Relaxed structures: amorphous SiO2/HfO2 with an oxide layer of 50% Nd and 50% Ra

Each slab has the added oxide between SiO2 below and HfO2 above. Learned potentials melted, quenched and relaxed it. DFT then relaxed only its middle, for up to 12 steps.

A slab (Hf24Nd4O106Ra4Si24), relaxed in r2SCAN:
162
Lattice="10.5 0 0 0 10.5 0 0 0 30" pbc="T T F"
O 4.816 9.271 5.427
O 5.303 1.534 5.553
O 2.946 6.941 5.65
O 7.318 10.379 5.638
O 1.127 8.597 5.741
O 5.71 4.229 5.854
Si 5.718 0.02 6
O 1.994 0.681 6.07
O 5.503 6.865 6.135
Si 4.252 7.87 6.143
O 0.053 6.23 6.217
Si 1.434 7.113 6.336
O 9.991 10.393 6.344
Si 5.011 2.874 6.435
O 3.381 3.003 6.401
O 7.854 5.862 6.353
O 0.699 2.908 6.51
Si 8.499 0.38 6.65
O 8.59 2.023 6.628
Si 6.28 5.552 6.641
Si 1.025 9.971 6.569
Si 2.096 2.129 6.826
Si 9.253 5.872 7.185
Si 9.8 2.844 7.357
O 5.594 0.103 7.623
O 3.852 8.416 7.609
O 9.397 4.352 7.723
O 5.571 2.79 7.98
O 1.685 7.072 7.955
O 1.512 9.627 8.099
O 8.112 10.235 8.093
O 6.005 5.307 8.242
O 2.183 1.842 8.431
O 9.069 6.907 8.448
Si 2.499 8.381 8.491
O 10.091 1.973 8.694
Si 6.66 10.375 8.805
Si 5.738 3.947 9.118
O 6.353 8.931 9.409
Si 0.974 1.944 9.54
O 9.699 9.116 9.819
O 7.127 3.413 9.898
Si 9.258 7.557 9.914
O 6.339 0.94 9.969
O 2.878 8.234 10.085
O 4.559 3.826 10.198
O 1.032 3.295 10.447
O 0.825 0.647 10.51
O 8.76 1.135 10.657
Si 7.355 1.983 10.699
O 10.287 6.653 10.772
O 5.259 7.136 10.795
O 7.91 7.459 10.842
Si 6.463 8.217 10.828
Si 9.863 10.422 10.809
O 3.093 5.724 10.944
Si 3.67 7.22 11.117
Si 3.899 4.434 11.546
Si 1.181 3.62 12.043
O 6.453 9.146 12.134
O 7.008 2.202 12.25
O 2.815 3.401 12.251
Si 10.095 6.089 12.288
O 9.833 9.838 12.282
O 0.948 5.179 12.513
O 8.731 5.34 12.633
O 4.987 4.849 12.655
O 3.641 7.503 12.733
O 0.108 2.788 12.908
O 10.279 7.3 13.36
Ra 5.388 0.602 13.626
Nd 8.265 8.527 13.563
Nd 8.365 3.418 13.691
Hf 5.028 6.322 14.043
Ra 0.477 0.581 14.186
Nd 1.844 7.379 14.286
O 6.305 7.755 14.736
O 2.748 9.555 14.696
O 8.507 10.364 14.678
O 3.481 6.133 15.147
O 6.805 2.299 15.193
O 6.223 5.222 15.338
O 4.087 3.238 15.747
O 8.983 3.924 15.907
O 1.08 3.348 16.04
O 0.429 5.852 16.344
Hf 5.905 3.525 16.357
Si 10.368 4.296 16.605
O 8.965 7.616 16.573
O 1.249 8.195 16.601
Hf 2.985 9.455 16.636
Hf 2.639 2.351 16.719
O 4.101 0.73 16.87
Nd 6.714 7.029 16.911
O 1.408 0.675 17.045
O 4.334 8.135 17.006
Ra 8.135 0.573 17.067
Si 10.451 7.269 17.111
Ra 3.062 5.875 17.891
O 6.151 2.246 18.148
O 6.002 4.882 18.078
O 10.279 4.207 18.223
O 2.956 3.196 18.401
O 9.808 9.537 18.556
O 6.224 9.708 18.579
O 0.146 7.074 18.729
Hf 4.875 0.645 18.764
O 2.905 9.995 18.803
Hf 0.728 0.377 18.943
O 9.671 1.661 18.95
O 7.768 7.379 19.387
Hf 6.123 3.694 19.707
O 4.516 7.499 19.847
Hf 10.025 3.335 19.942
Hf 9.569 8.288 20.006
O 1.306 1.861 20.19
O 4.678 2.084 20.173
Hf 6.377 8.51 20.198
Hf 3.088 8.721 20.315
Hf 2.877 3.053 20.436
O 8.066 3.974 20.367
O 4.496 4.582 20.546
O 1.042 9.38 20.532
O 1.233 4.426 20.6
O 4.636 9.954 20.63
O 8.077 9.575 20.674
O 2.867 1.118 22.192
O 6.362 1.115 22.193
O 9.867 1.114 22.198
O 2.869 6.368 22.2
O 6.364 6.364 22.202
O 9.864 6.364 22.202
O 2.861 3.841 22.394
O 6.363 3.84 22.393
O 9.867 3.837 22.393
O 2.863 9.093 22.397
O 6.365 9.087 22.392
O 9.864 9.088 22.389
Hf 1.114 4.953 22.686
Hf 4.613 4.955 22.687
Hf 8.116 4.954 22.684
Hf 1.113 10.204 22.679
Hf 4.615 10.202 22.68
Hf 8.114 10.203 22.679
Hf 2.864 2.365 23.779
Hf 6.362 2.367 23.777
Hf 9.865 2.368 23.78
Hf 2.864 7.618 23.784
Hf 6.365 7.616 23.784
Hf 9.865 7.62 23.781
O 8.107 1.075 24.149
O 1.122 1.072 24.152
O 4.616 1.072 24.151
O 1.112 3.512 24.212
O 4.61 3.512 24.208
O 8.116 3.514 24.204
O 1.12 6.325 24.156
O 4.614 6.322 24.161
O 8.116 6.324 24.157
O 1.11 8.765 24.206
O 4.615 8.762 24.205
O 8.115 8.766 24.205

A slab (Hf24Nd4O106Ra4Si24), relaxed in r2SCAN:
162
Lattice="10.5 0 0 0 10.5 0 0 0 30" pbc="T T F"
O 3.835 1.949 5.372
O 5.42 7.312 5.371
O 7.179 9.641 5.532
O 4.566 9.791 5.454
O 4.214 4.76 5.619
O 2.009 0.063 5.805
O 2.869 7.014 5.91
O 0.617 8.298 5.862
Si 5.799 8.831 5.937
O 9.753 10.49 5.864
Si 3.579 0.453 6.015
O 0.619 5.64 5.998
Si 4.319 6.324 6.114
O 7.817 1.751 6.221
Si 3.627 3.347 6.218
Si 8.202 0.136 6.344
O 2.006 3.444 6.396
Si 0.658 9.84 6.36
O 9.778 3.491 6.506
Si 1.352 7.005 6.458
Si 0.667 4.243 6.828
Si 8.435 2.931 7.206
O 5.976 8.555 7.53
O 3.978 0.544 7.593
O 4.425 3.103 7.614
O 7.401 4.099 7.729
O 4.625 6.351 7.717
O 8.092 10.269 7.939
O 0.725 9.852 7.969
O 1.272 7.04 8.092
O 0.771 4.534 8.427
Si 4.677 1.736 8.452
Si 5.634 7.336 8.543
O 8.822 2.155 8.573
O 6.238 1.427 8.776
Si 7.788 0.97 8.987
O 6.863 6.361 8.993
Si 7.14 4.768 9.206
Si 0.893 5.961 9.25
Si 1.037 9.824 9.528
O 2.588 9.376 9.702
O 3.779 1.863 9.775
O 5.011 8.177 9.805
O 0.883 0.9 9.944
O 5.898 4.057 9.989
O 10.039 6.437 9.959
O 8.412 4.43 10.175
O 8.123 0.346 10.428
O 1.995 5.933 10.435
O 0.063 8.938 10.433
Si 3.836 8.969 10.621
Si 9.743 7.632 11.076
O 8.16 7.918 11.116
O 0.142 3.201 11.178
Si 3.829 1.465 11.325
Si 0.825 1.71 11.319
Si 9.1 3.704 11.419
O 4.306 10.376 11.392
Si 5.295 4.1 11.505
O 4.13 5.19 11.504
Si 2.942 6.269 11.703
O 3.389 7.844 11.685
Si 8.606 0.78 11.89
O 8.236 2.392 11.92
O 2.325 1.7 11.962
O 4.827 2.589 11.978
O 10.237 0.91 12.27
O 6.413 4.71 12.496
O 10.314 7.261 12.529
O 9.034 4.571 12.809
O 7.993 0.027 13.135
Nd 7.175 8.333 13.069
O 2.476 6.15 13.241
Si 7.562 4.867 13.62
O 5.12 8.262 14.04
O 7.748 6.346 14.178
Nd 0.401 5.946 14.345
Nd 9.22 2.188 14.481
O 7.439 3.663 14.682
Hf 3.429 7.42 14.779
O 0.448 3.574 14.931
O 2.079 8.743 15.127
O 4.439 2.049 15.854
O 2.517 5.899 15.897
O 10.447 0.914 15.981
O 7.488 1.234 16.044
O 10.353 7.372 16.087
Nd 2.02 2.292 16.158
O 5.462 4.719 16.159
Hf 6.144 2.878 16.328
O 4.498 7.392 16.542
Hf 0.544 9.243 16.527
Ra 4.89 10.049 16.599
Ra 7.38 7.22 16.8
O 2.232 0.096 17.149
O 9.112 9.606 17.247
Hf 4.067 5.588 17.266
Hf 8.946 1.11 17.447
O 8.482 3.232 17.418
O 2.708 3.897 17.698
Ra 0.707 5.962 18.284
O 6.07 2.554 18.386
O 0.877 8.758 18.477
O 0.816 1.958 18.6
O 5.922 5.405 18.601
O 6.398 9.065 18.626
O 8.642 6.014 18.698
Hf 7.759 4.281 18.984
Hf 2.072 10.285 19.146
O 3.449 6.087 19.213
O 8.86 0.897 19.44
O 3.587 1.344 19.476
Hf 2.468 3.023 19.457
O 3.555 9.098 19.528
Ra 8.918 8.787 19.958
Hf 5.383 2.163 20.232
Hf 5.354 9.062 20.232
O 9.044 3.636 20.266
Hf 4.977 5.529 20.329
Hf 10.176 2.093 20.389
O 4.006 3.701 20.482
O 6.158 0.349 20.818
O 1.045 0.392 20.779
O 1.166 3.617 20.777
O 6.448 3.878 20.762
O 6.088 7.269 20.833
O 10.32 2.043 22.476
O 5.066 2.059 22.475
O 5.069 5.549 22.475
O 10.324 5.546 22.478
O 5.067 9.047 22.468
O 10.317 9.052 22.471
O 2.344 2.053 22.675
O 7.594 2.053 22.67
O 7.599 5.547 22.664
O 2.347 5.55 22.671
O 7.591 9.048 22.674
O 2.344 9.052 22.663
Hf 1.229 0.301 22.957
Hf 6.482 0.301 22.957
Hf 1.231 3.801 22.962
Hf 6.478 3.801 22.96
Hf 1.232 7.301 22.955
Hf 6.48 7.296 22.956
Hf 9.065 2.048 24.058
Hf 3.815 2.053 24.061
Hf 9.064 5.547 24.058
Hf 3.816 5.551 24.061
Hf 9.067 9.048 24.056
Hf 3.815 9.05 24.051
O 5.107 0.302 24.423
O 10.358 0.296 24.43
O 5.109 3.804 24.435
O 10.358 3.796 24.432
O 5.109 7.301 24.427
O 10.359 7.303 24.424
O 2.668 0.299 24.482
O 7.918 0.302 24.484
O 2.667 3.804 24.492
O 7.917 3.801 24.486
O 2.668 7.305 24.482
O 7.918 7.294 24.484

A slab (Hf24Nd4O106Ra4Si24), relaxed in r2SCAN:
162
Lattice="10.5 0 0 0 10.5 0 0 0 30" pbc="T T F"
O 3.696 0.195 5.403
O 1.957 2.213 5.44
O 0.95 10.071 5.489
O 6.264 9.827 5.603
O 7.103 7.134 5.776
O 8.821 9.131 5.786
Si 2.177 0.62 5.863
O 6.562 4.452 5.871
O 9.173 5.46 5.867
O 1.336 4.87 5.957
O 0.394 7.495 6.118
O 3.919 3.954 6.215
Si 7.304 8.705 6.231
Si 5.102 0.3 6.259
Si 2.313 3.588 6.307
Si 7.601 5.665 6.313
Si 10.387 9.056 6.274
O 5.554 1.892 6.379
Si 0.138 5.901 6.467
Si 5.445 3.518 6.673
O 2.238 0.575 7.471
O 4.855 10.169 7.743
O 6.982 8.707 7.844
O 10.259 9.547 7.816
O 2.057 3.175 7.854
O 7.612 5.646 7.935
O 0.058 5.784 8.082
O 5.776 3.847 8.263
Si 1.889 1.726 8.539
O 4.657 7.613 8.648
Si 5.565 8.991 8.609
O 0.335 1.472 8.935
Si 6.919 4.729 9.067
Si 10.296 10.442 9.145
O 8.665 0.227 9.331
O 2.012 7.256 9.265
Si 0.652 6.337 9.486
O 2.793 1.442 9.826
O 7.81 3.545 9.785
Si 3.564 7.124 9.764
O 6.145 9.666 9.991
O 3.708 5.55 10.173
O 1.126 4.989 10.309
O 6.54 5.749 10.264
O 10.044 7.178 10.335
Si 7.571 10.345 10.436
O 0.278 9.641 10.457
Si 2.568 4.807 11.068
O 3.899 8.042 11.058
O 7.223 1.262 11.247
Si 7.694 2.862 11.263
Si 9.879 8.53 11.307
Si 2.588 1.77 11.4
O 8.329 9.214 11.39
O 3.028 3.337 11.487
O 1.042 1.642 11.82
Si 6.787 5.597 11.88
O 9.153 2.87 11.969
O 6.668 3.898 12.091
O 3.525 0.78 12.229
O 2.29 5.609 12.432
O 8.163 5.995 12.54
O 5.622 6.605 12.516
Si 4.628 7.907 12.505
Si 10.303 1.99 12.831
O 10.361 8.214 12.78
O 5.205 9.348 13.015
O 9.667 0.635 13.404
Nd 10.184 5.337 13.426
Si 4.323 0.244 13.56
O 3.458 7.67 13.592
O 5.565 1.165 13.901
O 0.262 3.063 13.925
Si 2.782 6.211 13.879
Nd 7.563 10.364 13.96
O 1.368 6.605 14.524
Nd 1.058 9.193 14.632
O 3.216 0.039 14.727
O 3.67 5.234 14.739
Ra 5.798 3.52 15.113
O 9.687 4.94 15.494
O 7.594 1.444 15.584
O 0.82 0.572 15.899
O 7.974 9.321 15.932
Nd 9.627 2.626 16.207
O 0.491 8.19 16.547
Hf 2.525 0.978 16.736
Ra 1.845 5.174 16.697
O 3.961 2.579 16.833
Ra 8.334 6.745 16.855
O 5.39 9.848 16.906
Hf 7.226 0.222 17.165
O 7.614 3.836 17.173
O 1.196 2.678 17.313
O 2.812 9.563 17.56
O 8.691 1.322 18.126
Hf 1.311 8.249 18.305
Hf 4.799 8.744 18.375
O 5.956 7.094 18.549
O 6.066 1.695 18.594
O 2.868 7.056 18.628
O 10.206 6.847 18.739
O 2.722 1.485 18.833
Hf 4.372 2.871 18.788
O 9.8 3.81 18.918
Hf 7.762 3.122 18.971
O 6.749 9.698 19.109
O 2.865 4.221 19.184
O 5.698 4.26 19.334
Hf 1.094 3.031 19.356
O 1.2 9.646 19.727
O 4.33 9.754 20.088
Hf 6.302 6.03 20.241
O 7.945 4.739 20.252
Hf 9.749 5.674 20.321
Ra 9.211 9.747 20.282
Hf 2.604 0.304 20.433
Hf 6.039 0.613 20.363
Hf 2.592 5.933 20.397
O 0.956 4.604 20.659
O 1.052 1.701 20.838
O 7.685 1.718 20.777
O 4.396 1.83 20.765
O 8.008 7.148 20.833
O 4.433 6.711 20.876
O 1.028 7.11 20.883
O 2.678 0.548 22.495
O 6.182 0.548 22.495
O 9.681 0.548 22.496
O 2.685 5.799 22.495
O 6.187 5.798 22.492
O 9.682 5.797 22.494
O 2.686 3.076 22.695
O 6.188 3.077 22.692
O 9.685 3.076 22.693
O 2.685 8.327 22.689
O 6.184 8.326 22.687
O 9.685 8.326 22.689
Hf 0.934 1.964 22.981
Hf 4.438 1.966 22.98
Hf 7.935 1.964 22.981
Hf 0.935 7.215 22.977
Hf 4.434 7.215 22.975
Hf 7.935 7.214 22.974
Hf 2.686 4.55 24.082
Hf 9.685 4.55 24.081
Hf 6.188 4.553 24.079
Hf 2.684 9.801 24.08
Hf 6.183 9.799 24.079
Hf 9.683 9.8 24.08
O 0.936 5.845 24.45
O 4.438 5.846 24.449
O 0.932 0.596 24.454
O 4.432 0.597 24.451
O 7.933 0.597 24.456
O 0.934 3.404 24.509
O 4.439 3.406 24.506
O 7.936 3.407 24.506
O 7.935 5.849 24.452
O 0.934 8.655 24.502
O 4.435 8.654 24.503
O 7.932 8.656 24.499

A slab (Hf24Nd4O106Ra4Si24), relaxed in r2SCAN:
162
Lattice="10.5 0 0 0 10.5 0 0 0 30" pbc="T T F"
O 8.274 3.358 5.304
O 6.327 1.685 5.385
O 5.627 4.313 5.619
O 10.084 5.055 5.713
O 4.597 10.316 5.745
O 1.891 0.118 5.844
Si 6.782 3.162 5.876
O 0.167 2.249 6.018
O 9.786 10.264 6.145
Si 9.652 3.538 6.16
O 1.067 7.062 6.166
O 9.02 7.674 6.185
O 7.184 9.766 6.247
Si 5.993 0.391 6.313
O 3.271 8.268 6.385
Si 0.534 0.724 6.547
O 3.303 5.57 6.46
Si 10.114 6.482 6.523
Si 3.222 9.884 6.465
Si 8.67 9.215 6.676
Si 4.653 4.762 6.885
Si 2.508 6.942 6.877
O 6.888 3.154 7.504
O 4.352 3.371 7.721
O 9.363 3.619 7.743
O 5.704 0.952 7.837
O 5.41 5.811 7.851
O 3.261 10.345 8.017
O 9.987 6.098 8.115
O 0.81 0.624 8.177
Si 5.638 2.513 8.31
O 8.748 9.251 8.297
O 2.224 7.022 8.47
Si 9.175 4.836 8.782
O 6.569 7.898 8.795
O 7.698 5.417 9.046
Si 2.168 0.381 9.067
Si 6.348 6.304 9.051
Si 7.851 8.698 9.495
Si 2.089 7.917 9.798
O 5.724 2.629 9.912
O 1.707 9.51 9.872
O 2.675 1.557 9.984
O 9.834 4.51 10.199
O 7.221 9.935 10.324
O 3.574 7.997 10.424
O 5.568 6.213 10.505
O 8.842 7.92 10.546
O 0.967 7.147 10.664
O 9.776 1.945 10.887
Si 10.297 3.39 11.272
O 1.424 3.393 11.405
Si 4.651 7.25 11.378
Si 2.429 2.137 11.509
Si 5.346 2.281 11.456
Si 10.146 7.585 11.507
O 5.322 0.656 11.655
Si 6.376 9.917 11.721
O 3.878 2.775 11.892
O 5.584 8.503 11.912
O 0.147 8.879 12.342
Nd 9.543 0.374 12.408
O 6.409 3.008 12.441
O 1.972 0.935 12.471
O 9.76 6.428 12.525
O 3.72 6.73 12.575
O 9.759 3.796 12.765
O 7.415 10.126 12.907
Nd 2.453 9.236 13.109
O 7.66 5.211 13.35
Si 9.301 5.201 13.478
Si 6.493 4.113 13.639
O 5.153 4.915 13.98
O 9.972 0.637 14.551
Hf 3.808 6.368 14.634
O 3.953 8.389 14.601
O 9.842 5.317 14.962
O 6.815 3.457 15.102
O 1.672 9.785 15.126
Ra 6.996 8.718 15.168
O 9.771 8.663 15.578
Si 0.125 10.041 15.571
O 2.151 6.609 15.711
O 5.307 6.747 15.981
Ra 2.638 1.898 16.327
Ra 8.842 2.325 16.333
Hf 6.033 4.926 16.339
O 4.016 4.511 16.426
O 7.319 0.189 16.724
Nd 10.384 6.828 16.701
O 0.177 0.364 16.978
O 7.825 5.685 16.986
Nd 3.372 8.368 16.965
O 3.975 10.479 17.228
O 1.285 8.495 18.024
O 5.97 4.396 18.365
Hf 3.769 4.555 18.422
O 4.236 2.539 18.502
O 1.938 3.846 18.543
O 8.906 8.842 18.495
O 5.604 8.92 18.506
O 9.091 3.527 18.637
Hf 7.344 10.207 18.563
O 2.152 0.765 18.91
Hf 7.937 5.109 18.902
O 4.106 6.592 18.934
Hf 0.305 10.22 18.945
O 8.896 0.88 19.086
O 9.596 6.327 19.111
Hf 4.138 0.222 19.219
O 6.073 1.022 19.478
O 7.11 6.589 20.034
Ra 1.636 6.681 20.099
Hf 5.419 7.762 20.082
Hf 2.036 2.497 20.169
Hf 5.42 2.772 20.198
Hf 8.821 7.863 20.222
Hf 9.257 2.484 20.315
O 0.389 1.307 20.39
O 3.891 9.092 20.527
O 7.328 3.597 20.619
O 3.804 4.13 20.561
O 0.074 8.925 20.59
O 7.198 9.066 20.61
O 0.317 3.779 20.72
O 3.809 1.589 20.773
O 2.006 0.249 22.277
O 5.507 0.253 22.279
O 8.997 0.254 22.278
O 2.006 5.5 22.282
O 5.507 5.505 22.283
O 8.998 5.505 22.284
O 2.009 2.974 22.473
O 5.511 2.976 22.478
O 9.008 2.978 22.476
O 2.008 8.223 22.475
O 5.508 8.226 22.479
O 9.007 8.226 22.476
Hf 0.259 4.089 22.764
Hf 3.759 4.09 22.764
Hf 7.258 4.094 22.767
Hf 0.259 9.338 22.76
Hf 3.76 9.339 22.761
Hf 7.258 9.343 22.764
Hf 2.009 1.502 23.86
Hf 5.51 1.503 23.864
Hf 9.008 1.504 23.862
Hf 2.009 6.753 23.864
Hf 5.509 6.754 23.868
Hf 9.007 6.755 23.867
O 0.256 0.208 24.23
O 3.758 0.208 24.232
O 7.257 0.21 24.24
O 0.257 5.459 24.235
O 3.759 5.458 24.238
O 7.256 5.461 24.246
O 0.26 2.65 24.289
O 3.758 2.649 24.29
O 7.26 2.651 24.291
O 0.259 7.901 24.29
O 3.758 7.901 24.292
O 7.26 7.902 24.293

A slab (Hf24Nd4O106Ra4Si24), relaxed in r2SCAN:
162
Lattice="10.5 0 0 0 10.5 0 0 0 30" pbc="T T F"
O 10.432 10.447 5.112
O 2.629 0.649 5.213
O 0.204 5.222 5.21
O 7.85 9.579 5.235
O 2.8 4.302 5.33
O 0.784 2.546 5.39
O 5.471 4.987 5.441
O 8.093 5.905 5.401
O 6.049 7.687 5.594
O 9.876 7.841 5.563
O 5.212 10.276 5.609
Si 1.084 0.961 5.694
Si 1.238 4.073 5.791
Si 9.383 9.387 5.805
O 4.524 2.376 5.925
Si 6.55 6.152 5.908
Si 9.622 6.257 5.91
Si 4.257 4.004 6.025
Si 6.425 9.243 5.993
Si 4.026 0.804 6.081
O 1.032 0.646 7.281
O 1.184 4.244 7.403
O 9.28 9.691 7.41
O 6.723 6.075 7.502
O 9.85 6.064 7.529
O 3.598 0.367 7.615
O 4.113 4.438 7.582
O 6.734 9.429 7.595
Si 2.177 0.593 8.403
O 7.815 1.216 8.449
Si 0.467 5.274 8.423
Si 8.024 10.09 8.359
O 5.628 2.714 8.729
Si 4.815 4.08 9.012
Si 6.582 6.463 9.04
O 2.178 2.052 9.078
O 1.462 6.351 9.132
O 5.584 7.667 9.38
Si 6.811 1.923 9.534
O 1.864 9.939 9.46
O 10.402 4.361 9.648
O 5.888 5.123 9.675
O 8.013 6.81 9.791
O 7.945 9.486 9.844
O 10.236 8.568 9.979
O 3.695 3.826 10.169
O 7.793 2.873 10.396
Si 8.736 8.198 10.433
Si 2.728 2.572 10.478
O 6.016 0.921 10.557
O 3.584 6.661 10.613
Si 1.981 6.654 10.658
Si 0.981 9.371 10.716
Si 4.746 7.802 10.783
O 4.283 9.369 10.787
O 3.49 1.361 11.239
Si 0.39 4.208 11.19
Si 4.772 0.283 11.378
O 1.472 2.99 11.431
O 1.711 8.071 11.381
O 1.218 5.543 11.593
O 0.748 10.446 11.863
Si 8.18 2.969 11.983
O 8.639 7.987 12.002
O 9.542 3.959 12.067
O 5.582 7.456 12.087
Nd 7.3 6.122 12.469
O 8.291 1.587 12.738
O 7.002 3.813 12.714
O 4.905 0.254 12.979
Nd 2.531 1.032 13.6
Ra 9.323 9.935 13.767
Nd 6.016 2.094 14.027
O 3.843 2.67 14.209
O 7.76 6.379 14.553
O 1.696 9.492 14.667
O 0.62 6.644 14.763
O 0.619 1.298 15.108
Hf 2.214 7.602 15.101
O 3.909 6.697 15.284
O 7.406 0.72 15.52
Nd 9.537 5.457 15.692
O 0.886 3.928 15.866
Si 0.241 2.514 16.135
Ra 6.223 7.78 16.14
O 9.103 2.797 16.17
O 6.428 3.021 16.209
O 3.212 0.609 16.311
Ra 3.623 4.218 16.416
Si 7.646 1.991 16.494
Hf 1.272 10.241 16.553
O 2.11 8.265 16.982
O 9.877 10.034 17.14
O 8.784 6.844 17.274
O 0.834 1.816 17.516
Hf 3.834 0.412 18.121
O 7.819 1.583 18.074
O 4.704 9.148 18.243
O 4.648 6.218 18.398
O 2 5.944 18.533
O 7.347 8.99 18.615
O 2.062 10.114 18.615
Hf 3.237 7.536 18.695
O 3.258 2.307 18.796
Hf 8.783 10.424 18.761
O 7.208 5.62 19.247
Hf 8.508 7.187 19.163
Hf 1.239 2.177 19.482
O 0.118 3.748 19.485
O 9.816 8.79 19.649
O 5.038 0.75 19.889
O 10.297 0.813 19.897
Ra 8.076 3.316 20.14
Hf 1.034 5.448 20.135
Hf 5.979 9.354 20.132
Hf 5.605 6.021 20.242
O 9.757 6.125 20.198
Hf 0.977 9.542 20.279
O 5.234 4.007 20.389
O 4.582 7.814 20.393
O 1.925 7.704 20.507
Hf 4.184 2.429 20.615
O 7.585 0.301 20.681
O 2.394 3.756 20.733
O 2.243 0.765 20.834
O 7.22 7.692 20.885
O 5.894 9.534 22.211
O 0.928 5.757 22.331
O 6.014 5.944 22.359
O 0.79 9.329 22.37
O 0.84 2.287 22.479
O 6.123 2.371 22.525
O 3.388 5.874 22.527
O 3.311 9.336 22.468
O 3.328 2.218 22.613
Hf 2.2 0.533 22.837
Hf 7.315 0.531 22.761
Hf 2.488 4.082 22.755
O 8.583 5.575 22.817
Hf 2.281 7.537 22.773
Hf 7.524 7.401 22.944
O 8.559 9.427 22.988
O 8.634 1.943 23.413
Hf 7.435 3.88 23.903
Hf 4.798 9.309 23.882
Hf 10.162 5.76 24.001
Hf 4.918 6.01 24.036
Hf 10.22 9.102 24.039
Hf 4.85 2.123 24.135
Hf 10.395 2.423 24.134
O 4.074 4.087 24.205
O 6.093 0.346 24.331
O 1.159 4.086 24.28
O 0.968 7.513 24.343
O 6.147 7.839 24.318
O 3.544 0.47 24.444
O 3.655 7.627 24.371
O 0.566 0.497 24.487
O 9.028 7.453 24.462
O 9.246 4.032 24.843
O 6.606 5.366 24.822
O 6.376 2.813 25.142

A slab (Hf24Nd4O106Ra4Si24), relaxed in r2SCAN:
162
Lattice="10.5 0 0 0 10.5 0 0 0 30" pbc="T T F"
O 8.019 7.15 5.394
O 6.321 9.27 5.499
O 5.318 6.712 5.646
O 8.17 0.663 5.849
O 4.869 4.063 5.787
O 5.598 1.404 6.021
O 0.346 6.641 6.041
Si 6.573 7.713 5.972
O 3.066 2.214 6.199
Si 6.651 0.181 6.286
O 2.818 5.676 6.292
O 0.367 1.914 6.437
Si 4.449 5.534 6.386
Si 9.285 6.987 6.432
Si 4.62 2.615 6.519
O 8.524 3.012 6.618
Si 9.27 1.555 6.714
O 1.88 10.378 6.764
Si 1.857 1.486 6.996
Si 1.638 6.504 7.043
O 9.398 8.479 7.085
O 8.886 5.684 7.315
O 2.342 7.92 7.363
O 6.735 7.722 7.592
Si 8.494 4.187 7.731
O 6.513 10.289 7.884
O 9.37 0.597 8.037
O 4.791 5.529 7.982
Si 1.972 9.331 7.998
O 4.869 2.918 8.12
Si 9.541 9.507 8.341
O 7.057 4.287 8.431
O 1.124 5.967 8.509
O 2.27 1.735 8.584
Si 6.81 8.898 8.702
O 9.59 3.572 8.759
Si 5.484 4.293 8.776
O 0.569 9.319 8.834
O 3.149 9.835 8.99
O 8.336 9.046 9.331
Si 3.132 0.835 9.631
O 4.704 1.138 9.897
O 5.824 8.48 9.893
Si 1.249 5.686 10.08
Si 9.245 4.174 10.303
O 5.423 4.305 10.406
O 10.172 5.503 10.452
O 1.922 4.341 10.71
O 7.899 4.95 10.843
O 1.934 6.939 10.836
O 2.405 0.994 11.076
O 7.041 1.041 11.167
O 9.248 2.795 11.175
Si 5.426 0.909 11.323
Si 5.574 8.466 11.504
Si 6.511 4.577 11.645
O 5.063 9.961 11.892
Si 8.091 1.949 12.022
O 4.284 7.577 11.996
Si 2.751 7.079 12.3
O 4.586 1.861 12.371
Si 1.843 4.394 12.38
O 6.861 8.15 12.392
Si 2.968 1.534 12.498
O 7.051 3.185 12.463
O 2.965 5.503 12.834
O 6.055 5.475 12.839
O 2.341 2.953 12.935
O 0.402 4.85 12.872
Ra 9.758 7.441 12.897
O 8.862 1.408 13.298
O 1.815 7.881 13.272
O 2.624 0.446 13.63
Nd 9.082 3.892 13.978
Nd 5.743 7.626 14.481
Ra 4.825 3.677 14.769
Si 3.393 0.012 15.046
O 0.233 2.98 15.038
O 8.98 5.91 14.964
O 3.994 9.019 15.07
Nd 10.409 0.78 15.342
O 4.454 1.14 15.487
O 5.807 5.815 15.741
O 8.079 0.476 16.087
O 7.72 3.657 16.084
O 7.434 7.929 16.142
O 2.231 0.224 16.198
O 10.197 9.136 16.331
Hf 7.665 5.812 16.503
Nd 0.401 4.034 17.033
O 2.648 3.111 17.213
Ra 2.187 8.187 17.246
Hf 8.493 9.255 17.19
Hf 7.596 2.001 17.292
O 9.832 1.956 17.356
Hf 3.777 1.321 17.575
O 5.675 2.021 17.668
O 9.224 5.389 17.922
O 1.65 5.552 18.344
O 6.856 6.024 18.418
O 4.151 10.035 18.418
O 8.076 0.375 18.754
O 0.873 0.331 18.919
O 4.537 4.663 18.915
O 8.756 8.38 18.992
Hf 2.789 3.828 19.145
O 8.187 3.058 19.195
Hf 9.986 1.679 19.315
O 0.633 3.298 19.412
O 3.484 2.036 19.467
Hf 8.222 5.022 19.617
Hf 5.32 6.309 19.663
O 3.781 7.599 19.654
O 1.004 7.9 19.771
O 6.27 8.158 20.147
Hf 0.995 5.999 20.158
Hf 4.521 9.341 20.248
Hf 7.835 9.46 20.351
Hf 0.991 9.666 20.489
Ra 5.782 2.61 20.559
O 6.163 0.043 20.916
O 9.668 0.089 20.917
O 2.599 5.154 20.878
O 6.5 5.28 20.896
O 9.674 5.55 20.86
O 2.799 10.227 20.972
O 0.98 3.918 22.591
O 4.476 3.919 22.594
O 7.985 3.921 22.594
O 0.976 9.169 22.586
O 4.486 9.17 22.587
O 7.98 9.171 22.587
O 0.984 1.197 22.775
O 4.479 1.198 22.78
O 7.981 1.197 22.78
O 0.981 6.443 22.784
O 4.481 6.445 22.782
O 7.979 6.446 22.782
Hf 2.73 0.08 23.065
Hf 6.23 0.08 23.068
Hf 9.732 0.078 23.067
Hf 2.73 5.326 23.077
Hf 6.229 5.329 23.074
Hf 9.73 5.327 23.077
Hf 0.983 2.662 24.173
Hf 4.479 2.662 24.175
Hf 7.983 2.662 24.173
Hf 0.98 7.913 24.171
Hf 4.481 7.914 24.171
Hf 7.98 7.917 24.172
O 6.231 3.956 24.545
O 2.728 9.203 24.533
O 6.232 9.209 24.543
O 9.729 9.207 24.542
O 2.73 1.51 24.6
O 6.23 1.516 24.596
O 9.734 1.513 24.593
O 2.726 3.953 24.55
O 9.735 3.955 24.551
O 2.733 6.763 24.603
O 6.229 6.766 24.6
O 9.729 6.765 24.599
